Relaxed structures from a DFT study of Ta(CH3)3Cl adsorbed on N-terminated ε-TaN(10-11)

They can include metastable forms and reference structures, such as a clean host or a free molecule. Learned potentials proposed many of the starting structures, and made any amorphous part.

A slab (C3ClH9N48Ta49), relaxed in rev-vdW-DF2 with the first 56 atoms held:
110
Lattice="10.7408 0 0 0 10.4199 0 0 0 27.5" pbc="T T F"
N 3.712 1.023 6
N 9.083 3.628 6
N 3.712 6.233 6
N 9.083 8.838 6
Ta 5.541 0 6.553
Ta 0.17 2.605 6.553
Ta 5.541 5.21 6.553
Ta 0.17 7.815 6.553
Ta 2.224 0 6.961
N 7.594 0.559 6.961
Ta 7.594 2.605 6.961
N 2.224 3.164 6.961
Ta 2.224 5.21 6.961
N 7.594 5.769 6.961
Ta 7.594 7.815 6.961
N 2.224 8.374 6.961
Ta 9.648 0 7.369
Ta 4.277 2.605 7.369
Ta 9.648 5.21 7.369
Ta 4.277 7.815 7.369
N 0.735 1.023 7.922
N 6.106 3.628 7.922
N 0.735 6.233 7.922
N 6.106 8.838 7.922
N 5.292 1.023 8.447
N 10.662 3.628 8.447
N 5.292 6.233 8.447
N 10.662 8.838 8.447
Ta 7.12 0 9
Ta 1.75 2.605 9
Ta 7.12 5.21 9
Ta 1.75 7.815 9
Ta 3.803 0 9.408
N 9.174 0.559 9.408
Ta 9.174 2.605 9.408
N 3.803 3.164 9.408
Ta 3.803 5.21 9.408
N 9.174 5.769 9.408
Ta 9.174 7.815 9.408
N 3.803 8.374 9.408
Ta 0.486 0 9.816
Ta 5.857 2.605 9.816
Ta 0.486 5.21 9.816
Ta 5.857 7.815 9.816
N 2.315 1.023 10.369
N 7.685 3.628 10.369
N 2.315 6.233 10.369
N 7.685 8.838 10.369
N 6.872 1.023 10.894
N 1.501 3.628 10.894
N 6.872 6.233 10.894
N 1.501 8.838 10.894
Ta 8.7 0 11.447
Ta 3.33 2.605 11.447
Ta 8.7 5.21 11.447
Ta 3.33 7.815 11.447
Ta 5.398 5.184 11.847
N 5.376 8.364 11.846
N 0.01 0.55 11.864
Ta 0.026 2.59 11.857
N 5.388 3.143 11.857
N 0.015 5.767 11.852
Ta 0.032 7.802 11.858
Ta 5.377 10.409 11.857
Ta 7.442 2.608 12.261
Ta 2.073 5.212 12.262
Ta 7.428 7.813 12.258
Ta 2.064 10.414 12.301
N 3.876 1.017 12.818
N 9.276 3.636 12.781
N 3.917 6.217 12.779
N 9.276 8.835 12.792
N 3.056 3.605 13.313
N 8.421 6.224 13.318
N 3.045 8.8 13.338
N 8.404 1.011 13.393
Ta 10.285 0.004 13.911
Ta 4.99 2.581 13.924
Ta 10.345 5.226 13.927
Ta 4.972 7.796 13.926
Ta 6.838 10.374 14.232
Ta 1.507 2.664 14.275
N 6.988 3.204 14.313
Ta 6.885 5.219 14.269
N 1.673 5.716 14.329
N 6.994 8.36 14.333
Ta 1.615 7.768 14.377
N 1.571 0.613 14.464
Ta 9.041 2.732 14.618
Ta 3.728 5.229 14.588
Ta 9.081 7.817 14.569
Ta 3.695 10.356 14.721
N 5.423 0.97 15.123
N 0.028 3.619 15.152
N 5.378 6.168 15.166
N 10.698 8.804 15.257
Cl 9.654 0.974 16.341
Ta 1.231 9.887 16.328
H 1.636 6.83 16.358
H 4.406 9.779 16.838
C 1.751 7.782 16.939
C 3.482 10.387 16.975
H 3.765 0.965 17.338
H 2.724 7.71 17.443
H 0.931 7.655 17.672
H 2.977 9.875 17.812
C 0.831 10.248 18.486
H 0.924 0.912 18.69
H 10.517 9.987 18.691
H 1.447 9.722 19.232

A slab (C3ClH9N48Ta49), relaxed in rev-vdW-DF2 with the first 56 atoms held:
110
Lattice="10.7408 0 0 0 10.4199 0 0 0 27.5" pbc="T T F"
N 3.712 1.023 6
N 9.083 3.628 6
N 3.712 6.233 6
N 9.083 8.838 6
Ta 5.541 0 6.553
Ta 0.17 2.605 6.553
Ta 5.541 5.21 6.553
Ta 0.17 7.815 6.553
Ta 2.224 0 6.961
N 7.594 0.559 6.961
Ta 7.594 2.605 6.961
N 2.224 3.164 6.961
Ta 2.224 5.21 6.961
N 7.594 5.769 6.961
Ta 7.594 7.815 6.961
N 2.224 8.374 6.961
Ta 9.648 0 7.369
Ta 4.277 2.605 7.369
Ta 9.648 5.21 7.369
Ta 4.277 7.815 7.369
N 0.735 1.023 7.922
N 6.106 3.628 7.922
N 0.735 6.233 7.922
N 6.106 8.838 7.922
N 5.292 1.023 8.447
N 10.662 3.628 8.447
N 5.292 6.233 8.447
N 10.662 8.838 8.447
Ta 7.12 0 9
Ta 1.75 2.605 9
Ta 7.12 5.21 9
Ta 1.75 7.815 9
Ta 3.803 0 9.408
N 9.174 0.559 9.408
Ta 9.174 2.605 9.408
N 3.803 3.164 9.408
Ta 3.803 5.21 9.408
N 9.174 5.769 9.408
Ta 9.174 7.815 9.408
N 3.803 8.374 9.408
Ta 0.486 0 9.816
Ta 5.857 2.605 9.816
Ta 0.486 5.21 9.816
Ta 5.857 7.815 9.816
N 2.315 1.023 10.369
N 7.685 3.628 10.369
N 2.315 6.233 10.369
N 7.685 8.838 10.369
N 6.872 1.023 10.894
N 1.501 3.628 10.894
N 6.872 6.233 10.894
N 1.501 8.838 10.894
Ta 8.7 0 11.447
Ta 3.33 2.605 11.447
Ta 8.7 5.21 11.447
Ta 3.33 7.815 11.447
Ta 0.021 2.592 11.85
Ta 0.024 7.802 11.848
N 5.384 8.381 11.825
N 0.02 0.55 11.859
N 5.385 3.163 11.858
Ta 5.386 5.207 11.866
N 0.009 5.766 11.857
Ta 5.389 10.413 11.852
Ta 2.084 0.004 12.28
Ta 7.443 2.61 12.26
Ta 2.065 5.206 12.267
Ta 7.436 7.804 12.262
N 3.901 1.018 12.821
N 9.274 3.626 12.788
N 3.888 6.24 12.802
N 9.282 8.83 12.792
N 8.424 1.007 13.33
N 8.394 6.191 13.349
N 3.024 8.806 13.341
N 3.05 3.593 13.353
Ta 10.37 0.005 13.938
Ta 5.006 2.6 13.925
Ta 10.333 5.226 13.924
Ta 4.951 7.835 13.883
Ta 6.897 10.395 14.246
N 1.637 0.603 14.311
Ta 1.48 2.603 14.263
N 7.009 3.243 14.306
Ta 6.81 5.25 14.304
N 1.602 5.755 14.294
N 7 8.383 14.3
Ta 1.563 7.772 14.38
Ta 9.09 2.638 14.592
Ta 3.68 5.213 14.636
Ta 9.099 7.849 14.599
Ta 3.736 10.37 14.696
N 5.433 0.964 15.109
N 10.722 8.794 15.148
N 10.729 3.58 15.161
N 5.346 6.312 15.299
Ta 3.947 7.446 16.531
H 3.823 4.269 16.576
C 3.371 5.248 16.942
H 1.048 6.725 17.006
C 1.766 7.553 17.095
Cl 3.545 9.919 17.12
H 1.228 8.499 17.211
H 2.353 5.022 17.278
H 6.275 8.353 17.454
H 4.018 5.413 17.83
C 5.598 7.627 17.952
H 6.174 6.699 18.098
H 2.276 7.391 18.09
H 5.329 8.047 18.935

A slab (C3ClH9N48Ta49), relaxed in rev-vdW-DF2 with the first 56 atoms held:
110
Lattice="10.7408 0 0 0 10.4199 0 0 0 27.5" pbc="T T F"
N 3.712 1.023 6
N 9.083 3.628 6
N 3.712 6.233 6
N 9.083 8.838 6
Ta 5.541 0 6.553
Ta 0.17 2.605 6.553
Ta 5.541 5.21 6.553
Ta 0.17 7.815 6.553
Ta 2.224 0 6.961
N 7.594 0.559 6.961
Ta 7.594 2.605 6.961
N 2.224 3.164 6.961
Ta 2.224 5.21 6.961
N 7.594 5.769 6.961
Ta 7.594 7.815 6.961
N 2.224 8.374 6.961
Ta 9.648 0 7.369
Ta 4.277 2.605 7.369
Ta 9.648 5.21 7.369
Ta 4.277 7.815 7.369
N 0.735 1.023 7.922
N 6.106 3.628 7.922
N 0.735 6.233 7.922
N 6.106 8.838 7.922
N 5.292 1.023 8.447
N 10.662 3.628 8.447
N 5.292 6.233 8.447
N 10.662 8.838 8.447
Ta 7.12 0 9
Ta 1.75 2.605 9
Ta 7.12 5.21 9
Ta 1.75 7.815 9
Ta 3.803 0 9.408
N 9.174 0.559 9.408
Ta 9.174 2.605 9.408
N 3.803 3.164 9.408
Ta 3.803 5.21 9.408
N 9.174 5.769 9.408
Ta 9.174 7.815 9.408
N 3.803 8.374 9.408
Ta 0.486 0 9.816
Ta 5.857 2.605 9.816
Ta 0.486 5.21 9.816
Ta 5.857 7.815 9.816
N 2.315 1.023 10.369
N 7.685 3.628 10.369
N 2.315 6.233 10.369
N 7.685 8.838 10.369
N 6.872 1.023 10.894
N 1.501 3.628 10.894
N 6.872 6.233 10.894
N 1.501 8.838 10.894
Ta 8.7 0 11.447
Ta 3.33 2.605 11.447
Ta 8.7 5.21 11.447
Ta 3.33 7.815 11.447
N 0.014 5.778 11.831
Ta 5.389 10.409 11.848
N 0.013 0.557 11.864
Ta 0.015 2.601 11.866
N 5.38 3.157 11.855
Ta 5.392 5.197 11.851
Ta 0.015 7.812 11.855
N 5.389 8.368 11.863
Ta 2.068 0 12.263
Ta 7.439 2.599 12.265
Ta 2.069 5.2 12.255
Ta 7.451 7.824 12.275
N 3.9 1.018 12.789
N 9.266 3.637 12.811
N 3.911 6.228 12.796
N 9.27 8.841 12.819
N 8.417 1 13.349
N 3.031 3.59 13.347
N 8.406 6.21 13.34
N 3.049 8.819 13.332
Ta 10.354 0.001 13.935
Ta 4.956 2.618 13.925
Ta 10.336 5.24 13.885
Ta 4.992 7.831 13.942
Ta 6.857 0.009 14.265
N 1.629 0.603 14.313
Ta 1.47 2.611 14.284
N 6.961 3.18 14.277
Ta 6.874 5.18 14.289
N 1.629 5.789 14.269
Ta 1.517 7.799 14.258
N 6.995 8.434 14.291
Ta 3.721 0.033 14.595
Ta 3.717 5.243 14.604
Ta 9.04 2.632 14.66
Ta 9.111 7.761 14.679
N 0.027 8.768 15.141
N 5.359 0.985 15.16
N 5.373 6.169 15.15
N 0.007 3.66 15.258
H 8.187 1.958 16.449
H 1.701 5.144 16.615
Ta 9.652 4.854 16.682
Cl 8.362 7.003 16.909
C 8.533 2.92 16.976
H 7.58 3.295 17.384
C 0.929 5.176 17.406
H 9.129 2.489 17.799
H 0.96 6.153 17.922
H 1.164 4.398 18.154
C 9.18 4.986 18.859
H 8.095 4.966 19.064
H 9.584 5.903 19.315
H 9.632 4.126 19.381

A slab (C3ClH9N48Ta49), relaxed in rev-vdW-DF2 with the first 56 atoms held:
110
Lattice="10.7408 0 0 0 10.4199 0 0 0 27.5" pbc="T T F"
N 3.712 1.023 6
N 9.083 3.628 6
N 3.712 6.233 6
N 9.083 8.838 6
Ta 5.541 0 6.553
Ta 0.17 2.605 6.553
Ta 5.541 5.21 6.553
Ta 0.17 7.815 6.553
Ta 2.224 0 6.961
N 7.594 0.559 6.961
Ta 7.594 2.605 6.961
N 2.224 3.164 6.961
Ta 2.224 5.21 6.961
N 7.594 5.769 6.961
Ta 7.594 7.815 6.961
N 2.224 8.374 6.961
Ta 9.648 0 7.369
Ta 4.277 2.605 7.369
Ta 9.648 5.21 7.369
Ta 4.277 7.815 7.369
N 0.735 1.023 7.922
N 6.106 3.628 7.922
N 0.735 6.233 7.922
N 6.106 8.838 7.922
N 5.292 1.023 8.447
N 10.662 3.628 8.447
N 5.292 6.233 8.447
N 10.662 8.838 8.447
Ta 7.12 0 9
Ta 1.75 2.605 9
Ta 7.12 5.21 9
Ta 1.75 7.815 9
Ta 3.803 0 9.408
N 9.174 0.559 9.408
Ta 9.174 2.605 9.408
N 3.803 3.164 9.408
Ta 3.803 5.21 9.408
N 9.174 5.769 9.408
Ta 9.174 7.815 9.408
N 3.803 8.374 9.408
Ta 0.486 0 9.816
Ta 5.857 2.605 9.816
Ta 0.486 5.21 9.816
Ta 5.857 7.815 9.816
N 2.315 1.023 10.369
N 7.685 3.628 10.369
N 2.315 6.233 10.369
N 7.685 8.838 10.369
N 6.872 1.023 10.894
N 1.501 3.628 10.894
N 6.872 6.233 10.894
N 1.501 8.838 10.894
Ta 8.7 0 11.447
Ta 3.33 2.605 11.447
Ta 8.7 5.21 11.447
Ta 3.33 7.815 11.447
Ta 0.021 2.584 11.843
N 0.012 5.756 11.847
N 5.396 8.393 11.828
Ta 5.379 0.009 11.859
N 0.015 0.547 11.864
N 5.387 3.164 11.853
Ta 5.392 5.208 11.86
Ta 0.024 7.803 11.859
Ta 2.071 0.008 12.275
Ta 7.439 2.594 12.27
Ta 2.067 5.204 12.27
Ta 7.456 7.808 12.254
N 3.886 1.039 12.809
N 9.277 3.609 12.79
N 3.892 6.241 12.785
N 9.274 8.831 12.791
N 8.438 6.178 13.334
N 8.379 0.967 13.354
N 3.058 3.62 13.354
N 3.052 8.818 13.368
Ta 4.989 2.618 13.93
Ta 10.364 5.191 13.912
Ta 4.958 7.856 13.854
Ta 10.34 10.403 13.949
N 7.003 8.349 14.243
N 1.59 0.621 14.26
Ta 1.487 2.608 14.252
N 7.019 3.206 14.321
Ta 6.878 5.217 14.28
N 1.648 5.782 14.348
Ta 1.472 7.799 14.286
Ta 6.878 10.387 14.414
Ta 9.088 2.617 14.593
Ta 3.745 5.292 14.589
Ta 9.067 7.736 14.666
Ta 3.703 10.417 14.696
N 5.327 1.03 15.145
N 10.73 8.787 15.145
N 10.732 3.569 15.158
N 5.391 6.299 15.294
Ta 6.567 7.704 16.283
H 9.601 6.813 16.491
H 7.413 0.341 16.729
Cl 2.826 9.555 16.737
C 6.755 9.872 16.89
C 8.704 7.33 16.972
H 5.812 10.245 17.311
H 8.331 6.486 17.581
H 9.111 8.101 17.647
H 7.321 9.343 17.695
H 4.606 7.299 18.15
C 5.685 7.049 18.183
H 5.748 5.952 18.304
H 6.096 7.506 19.099

A slab (C3ClH9N48Ta49), relaxed in rev-vdW-DF2 with the first 56 atoms held:
110
Lattice="10.7408 0 0 0 10.4199 0 0 0 27.5" pbc="T T F"
N 3.712 1.023 6
N 9.083 3.628 6
N 3.712 6.233 6
N 9.083 8.838 6
Ta 5.541 0 6.553
Ta 0.17 2.605 6.553
Ta 5.541 5.21 6.553
Ta 0.17 7.815 6.553
Ta 2.224 0 6.961
N 7.594 0.559 6.961
Ta 7.594 2.605 6.961
N 2.224 3.164 6.961
Ta 2.224 5.21 6.961
N 7.594 5.769 6.961
Ta 7.594 7.815 6.961
N 2.224 8.374 6.961
Ta 9.648 0 7.369
Ta 4.277 2.605 7.369
Ta 9.648 5.21 7.369
Ta 4.277 7.815 7.369
N 0.735 1.023 7.922
N 6.106 3.628 7.922
N 0.735 6.233 7.922
N 6.106 8.838 7.922
N 5.292 1.023 8.447
N 10.662 3.628 8.447
N 5.292 6.233 8.447
N 10.662 8.838 8.447
Ta 7.12 0 9
Ta 1.75 2.605 9
Ta 7.12 5.21 9
Ta 1.75 7.815 9
Ta 3.803 0 9.408
N 9.174 0.559 9.408
Ta 9.174 2.605 9.408
N 3.803 3.164 9.408
Ta 3.803 5.21 9.408
N 9.174 5.769 9.408
Ta 9.174 7.815 9.408
N 3.803 8.374 9.408
Ta 0.486 0 9.816
Ta 5.857 2.605 9.816
Ta 0.486 5.21 9.816
Ta 5.857 7.815 9.816
N 2.315 1.023 10.369
N 7.685 3.628 10.369
N 2.315 6.233 10.369
N 7.685 8.838 10.369
N 6.872 1.023 10.894
N 1.501 3.628 10.894
N 6.872 6.233 10.894
N 1.501 8.838 10.894
Ta 8.7 0 11.447
Ta 3.33 2.605 11.447
Ta 8.7 5.21 11.447
Ta 3.33 7.815 11.447
Ta 0.029 2.578 11.847
N 5.387 3.164 11.85
N 0.012 5.756 11.842
N 0.015 0.54 11.861
Ta 5.39 5.209 11.857
Ta 0.009 7.803 11.854
N 5.38 8.377 11.881
Ta 5.393 10.414 11.858
Ta 2.066 0.006 12.262
Ta 7.444 2.599 12.263
Ta 2.069 5.206 12.263
Ta 7.43 7.814 12.289
N 3.901 1.034 12.782
N 9.288 3.606 12.783
N 3.905 6.251 12.802
N 9.257 8.835 12.794
N 8.405 0.987 13.337
N 3.061 3.622 13.332
N 8.44 6.177 13.336
N 3.017 8.821 13.375
Ta 4.977 2.614 13.922
Ta 10.371 5.173 13.9
Ta 4.894 7.856 13.947
Ta 10.349 10.393 13.931
Ta 1.456 7.774 14.238
N 1.614 0.594 14.306
Ta 1.519 2.607 14.268
N 7.033 3.182 14.318
Ta 6.878 5.19 14.269
N 1.644 5.765 14.332
N 6.987 8.396 14.339
Ta 6.906 0.036 14.362
Ta 3.668 0.08 14.621
Ta 9.102 2.621 14.59
Ta 3.745 5.245 14.587
Ta 9.063 7.718 14.663
N 5.35 1.023 15.139
N 0.007 8.764 15.147
N 0.01 3.567 15.159
N 5.392 6.219 15.348
C 4.084 8.879 16.187
H 9.718 6.636 16.332
Ta 6.718 7.421 16.317
H 3.1 9.391 16.442
H 3.825 7.853 16.482
C 8.769 6.865 16.945
H 4.807 9.29 16.911
Cl 7.265 9.826 16.951
H 8.615 5.855 17.359
H 9.072 7.554 17.753
C 6.078 6.933 18.36
H 6.138 5.832 18.482
H 5.028 7.21 18.567
H 6.694 7.376 19.16
